Relaxed point defects in Hg2CdTe2S (Cc)

Each is one defect in a periodic cell, named by the atoms that it adds and removes. Nearby atoms may have rearranged, and its site needn't be the most stable one. Unless it was free, the lattice is the bulk crystal's, which may come from another functional.

One Hg vacancy (Cd8Hg15S8Te16), relaxed in r2SCAN+rVV10:
47
Lattice="-9.0035 -6.6841 -7.2906 -15.4146 -13.3682 -0.0244 9.0035 20.0524 7.2906" pbc="T T T"
Te -20.55 -16.696 -7.268
Hg -14.165 -10.147 -6.438
Cd -10.083 -7.601 -6.268
Te -17.925 -12.191 -3.723
S -10.209 -7.706 -3.7
Te -10.342 -3.404 -3.653
Te -14.175 -10.026 -3.628
Te -14.091 -5.45 -3.635
S -6.388 -1.037 -3.649
Hg -7.639 -3.158 -2.962
Hg -15.585 -7.673 -2.863
Hg -4.037 3.412 -2.883
Hg -3.937 -1.054 -2.833
Cd -15.336 -12.391 -2.572
Cd -7.543 0.982 -2.552
Cd -11.454 -5.808 -2.535
S -11.686 -5.55 -0.051
Te -7.8 -3.313 -0.092
Te -3.889 3.497 -0.072
Te -7.746 5.568 -0.055
Te -15.314 -7.78 -0.035
Te -12.254 -1.649 0.035
Te -3.726 -1.177 -0.005
S -7.622 1.042 0.014
S -0.022 1.152 -0.015
S -3.858 7.779 0.011
Te -14.712 -2.97 0.05
Hg -12.927 1.01 0.704
Hg -9.353 -5.616 0.774
Hg -1.246 3.243 0.824
Hg -5.083 1.14 0.855
Hg -8.845 3.161 0.885
Cd -5.162 5.799 1.004
Cd -12.647 -7.566 1.064
Hg -1.675 7.287 1.212
Cd -8.404 -0.975 1.263
Te 2.478 9.838 3.297
S -5.178 5.722 3.542
Te 2.598 14.464 3.609
S -9.049 -1.084 3.664
Te -8.947 3.27 3.703
Te -1.309 7.819 3.877
Hg 1.304 12.049 4.428
Hg -2.524 10.381 4.493
Hg -6.343 3.662 4.613
Hg -2.82 5.524 4.578
Cd 5.197 14.313 4.727
